Relaxed surfaces of Ti6B11Tl (P-6m2)

Miller indices refer to the conventional cell with roughly a = 3.0 Å, c = 43.0 Å. A slab's termination, or an adsorbate's site, needn't be the most stable one. Unless it was free, the lattice is the bulk crystal's, which may come from another functional.

A (10-12) slab (88 B, 48 Ti and 8 Tl atoms), relaxed in r2SCAN with the first 58 atoms held:
144
Lattice="3.0425 0 0 0 43.3477 0 0 0 26.6944" pbc="T T F"
B 1.521 15.441 11.23
Tl 0 22.382 11.196
B 1.521 2.443 11.408
Ti 1.521 31.224 11.394
Ti 0 10.522 11.513
B 0 39.303 11.498
B 0 26.315 11.677
B 1.521 5.633 11.799
Ti 1.521 34.409 11.784
Ti 0 13.726 11.905
B 0 42.493 11.889
B 0 29.516 12.069
B 1.521 8.824 12.19
Ti 1.521 37.602 12.175
B 0 2.336 12.28
Ti 0 16.844 12.287
B 1.521 26.199 12.548
B 0 32.708 12.46
B 1.521 12.016 12.581
Ti 1.521 40.791 12.565
B 0 5.527 12.671
B 1.521 29.408 12.941
B 0 35.899 12.851
Ti 1.521 0.635 12.956
B 1.521 15.217 12.973
B 0 8.718 13.062
Ti 0 24.582 13.235
B 0 39.089 13.242
Ti 1.521 3.824 13.347
B 1.521 32.601 13.332
B 0 11.911 13.453
Tl 1.521 19.151 13.454
Ti 0 27.699 13.617
B 0 42.28 13.633
Ti 1.521 7.017 13.738
B 1.521 35.792 13.723
B 0 15.12 13.846
Tl 1.521 22.062 13.811
B 0 2.123 14.023
Ti 0 30.903 14.009
Ti 1.521 10.202 14.128
B 1.521 38.983 14.114
B 1.521 25.995 14.293
B 0 5.313 14.414
Ti 0 34.089 14.399
Ti 1.521 13.406 14.521
B 1.521 42.173 14.504
B 1.521 29.196 14.685
B 0 8.504 14.805
Ti 0 37.282 14.79
B 1.521 2.016 14.895
Ti 1.521 16.524 14.902
B 1.521 32.388 15.076
B 0 11.696 15.196
B 0 25.878 15.163
Ti 0 40.471 15.181
B 1.521 5.207 15.286
B 1.521 35.579 15.467
B 1.521 12.584 7.629
B 1.521 15.83 8.04
B 0 12.445 8.13
B 0 15.844 8.569
B 0 42.83 8.686
Ti 1.521 10.73 8.981
B 0 2.722 9.065
B 1.521 42.72 9.207
Ti 1.521 14.037 9.317
Ti 0 34.659 9.31
B 1.521 26.567 9.351
B 0 5.941 9.464
B 1.521 2.656 9.611
B 0 9.198 9.629
B 1.521 29.772 9.715
Ti 0 37.882 9.714
Ti 1.521 17.21 9.753
B 0 12.285 9.937
B 0 26.433 9.869
B 1.521 33.119 9.881
B 1.521 5.893 10.005
Ti 0 41.06 10.031
B 1.521 36.209 10.22
Tl 0 19.63 10.298
B 0 29.754 10.264
Ti 0 0.919 10.366
B 1.521 9.008 10.404
B 0 15.566 10.357
B 1.521 39.374 10.618
Ti 1.521 24.854 10.696
B 0 32.9 10.661
Ti 0 4.139 10.772
B 1.521 12.21 10.825
Ti 1.521 27.99 11.031
B 1.521 42.57 11.012
B 0 36.093 11.102
Ti 0 7.371 11.16
B 0 29.071 15.532
Ti 0 0.323 15.559
B 0 14.905 15.595
B 1.521 8.404 15.669
Ti 1.521 24.252 15.895
B 0 32.267 15.94
B 1.521 38.79 15.865
Ti 0 3.515 15.955
B 1.521 11.597 16.084
Ti 1.521 27.368 16.226
Ti 0 6.687 16.31
B 0 35.453 16.346
B 1.521 41.981 16.251
Tl 0 18.775 16.377
B 1.521 14.783 16.476
B 1.521 1.82 16.638
Ti 1.521 30.547 16.568
Ti 0 9.849 16.676
Tl 0 21.675 16.715
B 0 38.697 16.738
B 0 25.673 16.923
B 1.521 5.021 17.029
Ti 0 13.112 16.983
Ti 1.521 33.715 16.995
B 0 41.905 17.13
B 0 28.87 17.287
Ti 1.521 36.992 17.379
B 0 1.71 17.524
B 1.521 8.258 17.485
Ti 0 16.176 17.499
B 0 32.05 17.726
Ti 1.521 40.209 17.722
B 1.521 25.574 17.814
B 0 4.895 17.91
Ti 1.521 0.045 18.04
B 0 35.213 18.142
B 0 7.998 18.222
B 1.521 28.762 18.166
Ti 1.521 3.22 18.434
Ti 0 23.948 18.434
B 1.521 31.827 18.497
B 0 38.541 18.539
Ti 0 27.079 18.705
B 1.521 35.193 18.68
Ti 1.521 6.452 18.805
Ti 0 30.299 19.074
B 1.521 38.421 19.057
Tl 1.521 18.277 19.319
Tl 1.521 21.481 19.696
